Relaxed structures: amorphous Hf64Sc36 oxide

A learned potential made each cell by melting and quenching, and DFT then relaxed it at 0 K.

A cell of the glass, with its volume free (Hf22O62Sc12), relaxed in r2SCAN+rVV10:
96
Lattice="10.6804 0 0 0 10.6804 0 0 0 10.6804" pbc="T T T"
O 1.624 5.432 0.004
O 8.929 4.317 0.122
O 6.256 0.692 0.163
O 9.41 6.904 0.212
O 3.497 1.788 0.287
Hf 4.864 9.889 0.297
Hf 7.619 7.979 0.413
O 5.889 3.623 0.64
O 1.163 8.01 0.641
O 0.388 2.714 0.702
O 8.535 9.763 0.689
Hf 2.951 6.909 0.757
O 6.817 6.06 0.875
O 8.666 1.809 1.033
O 0.448 10.431 1.063
Sc 0.19 6.174 1.302
Hf 7.624 3.544 1.514
O 3.434 8.876 1.471
O 6.122 8.996 1.64
O 4.486 5.925 1.782
O 2.58 3.691 1.876
Hf 7.344 0.323 2.022
Sc 10.567 1.419 2.088
O 4.825 0.409 2.262
Hf 3.4 1.901 2.343
Hf 1.61 9.406 2.295
O 2.004 6.376 2.522
O 7.97 7.534 2.562
O 1.816 0.823 2.847
Hf 6.293 6.415 2.832
O 6.957 2.139 2.886
O 7.531 4.709 3.13
O 10.219 5.717 3.086
O 9.226 0.164 3.228
Sc 3.527 4.926 3.303
O 0.274 8.323 3.32
Sc 8.989 8.799 3.627
O 9.953 2.633 3.711
O 4.294 3.021 3.715
Hf 4.854 9.635 3.665
O 5.22 7.742 3.933
O 6.977 9.959 3.884
O 2.785 9.332 4.117
Sc 9.307 4.423 4.28
Sc 6.19 3.39 4.437
O 5.381 5.31 4.367
Hf 0.987 6.536 4.351
O 2.862 6.042 4.907
Hf 9.494 1.213 5.075
O 0.16 5.017 5.44
O 8.626 8.378 5.493
O 5.001 10.519 5.471
O 7.966 4.044 5.697
Sc 4.607 6.841 5.695
O 0.145 10.497 5.666
O 7.638 1.373 5.799
O 0.707 7.769 5.93
Hf 1.939 9.352 5.961
Hf 7.031 9.82 6.034
O 5.54 3.14 6.307
O 10.333 2.342 6.565
O 6.148 8.089 6.59
O 3.584 8.586 6.829
O 2.312 0.438 6.924
O 2.26 4.14 7.128
Hf 9.795 8.333 7.212
O 8.724 10.171 7.233
Hf 7.378 2.941 7.257
Hf 0.304 4.215 7.258
Hf 4.252 0.156 7.431
O 4.68 5.951 7.517
Hf 4.165 3.993 7.562
Sc 0.445 0.711 7.664
O 6.237 10.577 7.786
O 10.164 6.252 7.868
O 0.628 9.329 8.124
O 4.249 1.961 8.243
O 9.072 3.942 8.299
Sc 5.123 7.987 8.326
O 6.151 3.891 8.696
O 0.779 2.894 8.936
O 7.781 1.833 8.966
O 7.004 6.46 9.113
O 8.875 8.443 9.089
Sc 7.813 10.451 9.109
O 4.011 9.797 9.155
Hf 8.835 5.79 9.279
O 10.006 0.539 9.409
O 3.846 4.169 9.648
O 6.321 8.923 9.814
Sc 5.31 2.268 9.922
Hf 9.598 2.5 9.867
O 4.343 7.005 10.009
Hf 5.557 5.342 10.102
Sc 10.499 9.309 10.211
Hf 2.112 3.439 10.558

A cell of the glass, with its volume free (Hf22O62Sc12), relaxed in r2SCAN+rVV10:
96
Lattice="10.5481 0 0 0 10.5481 0 0 0 10.5481" pbc="T T T"
O 6.575 2.494 0.405
O 2.812 7.637 0.498
O 9.298 9.744 0.642
O 4.293 0.069 0.68
O 9.99 2.111 0.698
Hf 5.049 3.996 0.737
O 6.7 5.252 0.699
Sc 0.997 8.645 0.903
Sc 9.332 6.406 1.027
Hf 0.579 3.872 1.065
O 1.282 0.17 1.289
O 7.737 7.748 1.266
O 1.964 2.65 1.793
O 0.567 5.7 1.883
Hf 3.107 1.042 2.061
O 4.556 2.615 2.33
O 5.336 8.053 2.341
O 4.713 5.279 2.364
O 10.088 7.916 2.37
Hf 6.571 6.433 2.496
Sc 3.544 7.266 2.498
Hf 8.493 9.251 2.515
Sc 0.169 1.484 2.667
O 10.176 3.44 2.757
O 1.95 8.512 2.843
O 8.417 5.562 2.898
O 6.99 0.012 2.995
O 9.658 0.005 3.473
O 4.149 0.155 3.61
Sc 5.852 1.755 3.627
O 2.522 5.928 3.618
Hf 0.705 6.755 3.607
O 7.611 2.661 3.754
O 1.815 0.911 3.912
O 7.557 7.986 3.938
Sc 5.665 9.27 4.053
Hf 9.012 4.091 4.187
Hf 4.18 4.681 4.34
O 5.817 6.054 4.434
O 3.845 8.179 4.514
Hf 2.287 9.547 4.626
Sc 8.379 1.005 4.762
O 10.094 2.251 4.869
O 2.47 3.597 4.966
O 0.056 5.378 4.96
O 0.857 8.17 5.244
O 6.138 0.547 5.303
O 5.315 3.235 5.377
Hf 1.334 2.054 5.68
O 7.804 4.918 5.67
Hf 7.281 6.912 5.716
O 3.569 5.895 5.841
O 6.025 8.542 6.034
O 8.657 10.018 6.069
Hf 1.696 5.133 6.284
O 1.005 0.003 6.383
O 3.469 9.702 6.372
O 8.034 2.126 6.469
Hf 4.314 7.624 6.506
Hf 4.75 0.789 6.693
Hf 10.086 8.93 6.744
O 8.961 7.267 6.824
Hf 6.878 3.63 6.925
O 3.057 1.799 7.017
O 0.974 3.451 7.135
O 5.935 6.331 7.269
O 0.936 6.438 7.696
Sc 7.953 0.55 7.769
O 6.01 1.725 7.923
O 2.988 4.906 7.94
O 8.631 4.256 8.095
Sc 2.25 10.455 8.076
O 3.441 7.744 8.356
Sc 9.633 5.939 8.495
O 9.411 9.677 8.535
O 4.259 10.48 8.614
Hf 2.512 3.138 8.679
O 6.368 4.082 8.915
O 8.949 1.682 9.038
O 1.366 1.496 9.053
Hf 6.085 6.123 9.305
Hf 2.252 6.337 9.385
O 8.085 6.781 9.409
O 6.936 10.411 9.449
O 1.36 9.501 9.521
O 5.846 8.052 9.835
Hf 5.464 1.128 9.917
Hf 8.193 3.33 9.876
Hf 10.404 0.529 10.023
O 4.034 2.675 9.971
O 1.666 4.438 9.994
Sc 7.871 8.73 9.957
Sc 4.115 8.867 10.031
O 4.275 5.546 10.153
O 0.271 7.02 10.159
O 9.496 4.669 10.522

A cell of the glass, with its volume free (Hf23O64Sc12), relaxed in r2SCAN+rVV10:
99
Lattice="10.6904 0 0 0 10.6904 0 0 0 10.6904" pbc="T T T"
O 3.523 0.919 0.073
Sc 7.913 2.475 0.065
O 7.097 6.155 0.312
Hf 1.55 7.638 0.451
Sc 5 2.246 0.603
O 8.46 9.272 0.626
Sc 9.947 0.12 0.807
Hf 4.203 9.626 0.943
Hf 0.095 4.789 1.136
O 5.733 8.202 1.13
O 2.019 5.696 1.205
O 10.413 6.766 1.248
Hf 1.979 1.82 1.299
O 0.496 9.191 1.543
O 8.834 1.57 1.643
O 6.646 2.623 1.596
O 4.672 5.357 1.554
O 5.468 0.271 1.868
O 3.037 8.101 1.87
O 3.641 2.675 2.116
Hf 9.353 8.23 2.106
Hf 6.246 6.436 2.209
O 2.744 10.68 2.233
O 0.439 1.101 2.428
O 1.239 3.541 2.537
O 9.491 4.28 2.573
Hf 3.086 4.618 2.655
Hf 7.205 0.826 2.882
O 8.053 7.04 2.948
O 8.91 10.104 2.998
Hf 10.039 2.6 3.415
Hf 1.09 10.038 3.382
O 6.848 4.931 3.488
Sc 4.04 0.735 3.677
Sc 3.505 7.863 3.784
O 5.379 7.136 3.923
O 10.324 8.269 3.953
O 5.708 1.672 4.121
O 8.189 2.066 4.197
O 2.491 6.068 4.18
O 4.506 9.552 4.225
O 4.228 4.165 4.256
O 7.093 10.08 4.603
O 2.384 0.729 4.732
Hf 6.13 3.531 4.689
Hf 8.296 5.89 4.678
O 1.975 8.784 4.787
O 10.667 0.019 4.913
O 10.209 5.629 4.92
Sc 0.896 7.041 5.112
Hf 9.011 9.52 5.096
Hf 5.916 8.609 5.329
O 10.356 2.852 5.366
O 7.814 7.688 5.555
O 7.929 4.184 5.694
Sc 3.847 5.355 5.928
Sc 1.576 10.43 6.2
Hf 8.473 2.233 6.31
O 5.503 4.343 6.393
O 4.307 7.289 6.359
O 8.78 0.256 6.644
Sc 10.559 4.43 6.667
O 10.229 8.767 6.826
O 1.142 6.313 6.945
O 6.543 1.924 7.012
O 5.486 9.441 7.091
O 3.446 4.491 7.648
O 9.302 5.701 7.633
O 2.71 9.443 7.648
O 0.766 0.687 7.938
O 9.295 3.059 7.879
Sc 5.055 3.249 8.058
O 1.097 3.727 8.083
Hf 5.978 0.354 8.24
O 4.051 1.207 8.17
Hf 10.498 7.252 8.243
Hf 4.21 8.114 8.216
Hf 9.607 10.215 8.374
O 7.632 9.829 8.769
O 5.916 7.111 8.881
Hf 2.486 0.158 9.124
O 6.515 4.322 9.145
Sc 0.074 2.429 9.159
Hf 2.336 4.765 9.294
Hf 8.177 5.371 9.285
O 8.674 7.342 9.33
O 3.421 6.591 9.498
O 0.095 8.934 9.453
O 0.812 6.193 9.702
O 5.169 9.572 9.677
O 9.239 1.046 9.755
O 6.292 1.678 9.785
O 4.078 3.8 10.029
Hf 7.023 8.373 10.101
Sc 5.173 5.607 10.166
O 2.701 9.123 10.237
O 9.309 4.105 10.42
O 0.99 0.858 10.476
O 1.275 3.409 10.646

A cell of the glass, with its volume free (Hf23O64Sc12), relaxed in r2SCAN+rVV10:
99
Lattice="10.6735 0 0 0 10.6735 0 0 0 10.6735" pbc="T T T"
Sc 3.766 1.08 0.01
O 1.835 7.593 0.075
Hf 1.082 3.548 0.283
Hf 8.354 3.18 0.355
O 4.293 9.78 0.621
O 2.684 4.769 0.661
O 9.579 7.045 0.753
Hf 8.047 8.394 0.899
Sc 0.138 0.519 0.989
O 1.993 1.749 1.029
O 5.607 4.897 0.958
O 10.147 2.471 1.238
O 9.172 10.2 1.477
O 4.524 2.069 1.612
O 6.268 7.528 1.572
Hf 2.049 6.516 1.697
O 8.39 4.687 1.87
Sc 4.101 4.035 2.005
O 7.717 2.221 2.148
O 0.711 4.893 2.186
Hf 4.977 9.049 2.445
O 1.294 10.37 2.366
Sc 6.66 5.546 2.602
Sc 9.632 6.237 2.705
O 3.151 8.078 2.788
O 6.718 10.266 2.795
Hf 6.03 1.534 2.918
O 8.616 8.144 2.895
Hf 2.605 1.274 3.007
O 0.665 7.341 2.964
Sc 9.444 3.026 3.136
O 4.273 0.143 3.211
O 3.259 5.581 3.161
O 5.714 3.929 3.467
Hf 8.662 10.026 3.463
O 0.736 2.405 3.551
O 3.157 3.08 3.683
Hf 1.315 9.014 3.806
O 7.843 6.073 4.018
Hf 1.544 4.335 4.14
O 5.397 8.025 4.225
O 9.155 1.319 4.315
O 10.004 4.639 4.392
O 2.005 0.308 4.771
Hf 3.722 6.934 4.765
O 10.262 9.542 4.759
O 6.355 1.808 4.863
O 2.49 8.503 5.331
Sc 0.475 1.6 5.373
O 1.938 5.908 5.381
O 7.804 9.849 5.438
Hf 5.592 3.652 5.551
O 4.557 5.323 5.708
Hf 8.62 5.783 5.767
O 10.241 7.083 5.781
O 1.386 3.351 5.938
Sc 7.922 1.13 6.008
Hf 6.051 8.814 6.137
O 4.67 10.291 6.094
O 7.419 4.18 6.302
O 7.792 7.476 6.571
Hf 9.455 8.803 6.596
Hf 2.821 10.071 6.576
O 4.576 7.599 6.67
O 9.701 1.994 6.832
O 4.33 2.791 6.89
Hf 0.844 6.081 7.083
O 1.717 1.104 7.171
O 0.576 9.649 7.321
O 9.729 5.044 7.49
O 7.037 1.966 7.632
Hf 2.448 2.941 7.727
Sc 3.912 6.115 7.831
O 2.205 7.358 7.785
Sc 8.629 3.409 7.936
O 8.842 10.404 7.874
O 6.396 9.495 8.009
O 2.201 4.882 8.077
Hf 10.629 0.811 8.353
O 10.362 7.473 8.442
O 5.285 4.799 8.552
O 3.105 9.67 8.652
Sc 5.394 2.749 8.751
Hf 1.344 8.569 9.139
Hf 7.312 0.499 9.173
O 5.162 0.656 9.234
O 0.936 2.489 9.164
Hf 4.99 9.221 9.444
O 9.058 1.767 9.505
O 3.527 2.656 9.481
O 7.758 4.57 9.518
O 4.699 7.206 9.455
Sc 9.302 6.142 9.623
O 7.595 7.219 9.853
O 0.511 10.314 9.932
Hf 6.121 5.878 10.004
O 6.723 2.234 10.292
O 10.137 4.438 10.275
O 6.926 9.75 10.528
